Relaxed structures: InAs0.5625Sb0.4375/Al0.1875Ga0.8125Sb on InP0.5Sb0.5(001)

Each layer is strained to the substrate's lattice, and an alloy is one quasirandom cell.

A superlattice of the two layers (Al4As15Ga20In24Sb33), relaxed in r2SCAN:
96
Lattice="8.7766 0 0 0 8.7766 0 0 0 37.182" pbc="T T T"
In 0.086 0.028 0.771
In 4.296 8.774 0.808
In 4.404 4.389 0.909
In 8.767 4.361 0.87
As 2.175 0.02 2.375
Sb 6.596 0.012 2.402
As 2.18 4.372 2.371
As 6.603 4.364 2.429
In 2.13 6.58 3.842
In 2.186 2.202 3.912
In 6.678 6.494 3.992
In 6.584 2.269 4.059
As 0.05 2.207 5.49
As 4.332 2.212 5.491
As 0.069 6.569 5.496
Sb 4.349 6.573 5.542
In 0.085 0.004 6.992
In 0.096 4.383 7.01
In 4.293 0.122 7.11
In 4.28 4.274 7.13
As 2.152 0.038 8.661
Sb 6.614 0.047 8.675
As 2.149 4.349 8.663
Sb 6.613 4.347 8.679
In 2.183 6.57 10.113
In 2.107 2.207 10.23
In 6.571 6.588 10.329
In 6.704 2.195 10.453
As 0.086 2.221 11.943
Sb 4.338 2.209 11.947
Sb 0.06 6.568 11.936
Sb 4.309 6.558 11.944
In 0.115 0.107 13.505
In 0.033 4.292 13.591
In 4.253 8.773 13.63
In 4.365 4.381 13.708
Sb 6.615 0.028 15.129
As 6.624 4.34 15.135
As 2.14 0.038 15.2
As 2.157 4.354 15.188
In 2.08 6.576 16.638
In 6.708 6.482 16.677
In 2.181 2.206 16.754
In 6.587 2.273 16.796
Sb 4.384 6.567 18.241
As 0.006 2.214 18.305
As 4.376 2.213 18.287
As 0.014 6.56 18.303
Al 8.773 0.005 19.557
Ga 4.393 0.093 19.639
Ga 0.017 4.381 19.631
Ga 4.369 4.298 19.669
Sb 2.184 0.018 21.119
Sb 6.594 0.019 21.124
Sb 6.586 4.37 21.137
Sb 2.187 4.37 21.17
Ga 2.203 6.596 22.634
Ga 6.573 6.587 22.623
Ga 2.18 2.181 22.671
Ga 6.596 2.191 22.663
Sb 8.774 6.586 24.141
Sb 4.39 2.191 24.167
Sb 8.775 2.19 24.189
Sb 4.39 6.586 24.16
Al 0 4.399 25.685
Ga 4.389 4.39 25.678
Ga 4.39 8.775 25.687
Al 8.775 8.766 25.691
Sb 2.207 4.392 27.206
Sb 6.57 4.392 27.205
Sb 2.204 8.773 27.21
Sb 6.573 8.773 27.209
Ga 2.204 2.197 28.724
Ga 6.574 2.194 28.72
Ga 2.205 6.58 28.728
Ga 6.573 6.583 28.725
Sb 4.391 2.19 30.246
Sb 8.774 2.197 30.229
Sb 4.391 6.588 30.244
Sb 8.775 6.579 30.23
Ga 4.398 4.392 31.743
Ga 8.768 4.388 31.742
Al 0.003 0 31.765
Ga 4.387 8.773 31.769
Sb 2.198 4.391 33.232
Sb 6.58 4.393 33.272
Sb 2.206 8.774 33.294
Sb 6.573 8.772 33.287
Ga 2.213 2.225 34.769
Ga 6.567 2.198 34.789
Ga 2.197 6.551 34.783
Ga 6.582 6.58 34.811
Sb 0.012 2.222 36.249
Sb 4.38 2.221 36.305
Sb 0.013 6.557 36.3
Sb 4.377 6.553 36.304
